Relaxed point defects in VS (P63/mmc)

Each is one defect in a periodic cell, named by the atoms that it adds and removes. Nearby atoms may have rearranged, and its site needn't be the most stable one. Unless it was free, the lattice is the bulk crystal's, which may come from another functional.

One interstitial Li atom (LiS32V32), relaxed in r2SCAN with the lattice free:
65
Lattice="6.9914 -6.1724 -5.8459 6.9918 -6.1705 5.8475 -7.0131 -6.1941 5.8479" pbc="T T T"
V 6.902 -6.213 -2.92
S 3.577 -8.225 -1.479
S 7.066 -8.228 -1.467
S 5.173 -5.143 -1.479
V 1.904 -9.313 -0.035
V 5.335 -9.273 -0.007
V 8.827 -9.268 -0.009
V 3.446 -6.163 -0.038
V 6.91 -6.178 -0.01
V 1.848 -3.093 -0.01
S 7.064 -10.332 1.45
Li -0.018 -8.26 1.447
S 1.785 -7.172 1.449
S 5.184 -7.228 1.45
S 0.08 -4.13 1.449
S 3.595 -4.135 1.449
S 1.659 -13.429 1.451
S 5.171 -13.424 1.451
S 8.647 -13.427 1.45
S 12.161 -13.419 1.45
S 0.041 -10.413 1.45
S 3.588 -10.343 1.45
S 10.533 -10.344 1.45
V 3.395 -12.372 2.904
V 6.898 -12.371 2.918
V 10.386 -12.377 2.905
V -1.777 -9.334 2.944
V 1.903 -9.312 2.934
V 5.335 -9.272 2.907
V 8.827 -9.268 2.909
V 3.446 -6.163 2.936
V 6.91 -6.177 2.909
V -0.091 -6.108 2.938
V -1.659 -3.106 2.911
V 1.848 -3.093 2.908
S 0.053 -8.233 4.303
S 3.538 -14.401 4.366
S 7.044 -14.405 4.445
S 1.653 -11.321 4.362
S 5.153 -11.304 4.365
S 8.673 -11.298 4.367
S -3.453 -8.229 4.381
S 3.577 -8.224 4.379
S 7.067 -8.227 4.366
S -1.838 -5.133 4.381
S 1.681 -5.127 4.379
S 5.173 -5.142 4.377
V 5.213 -15.506 5.803
V 3.365 -12.35 5.815
V 6.9 -12.278 5.808
V -1.658 -9.28 5.828
V 1.817 -9.278 5.826
V 5.333 -9.277 5.835
V -3.596 -6.2 5.843
V -0.094 -6.2 5.829
V 3.394 -6.205 5.842
V 6.902 -6.212 5.819
S 1.656 -13.418 7.297
S 5.091 -13.371 7.297
S 0.064 -10.329 7.297
S 3.548 -10.322 7.297
V 3.365 -12.35 8.779
V -1.658 -9.279 8.766
V 1.817 -9.277 8.767
S 1.653 -11.321 10.232
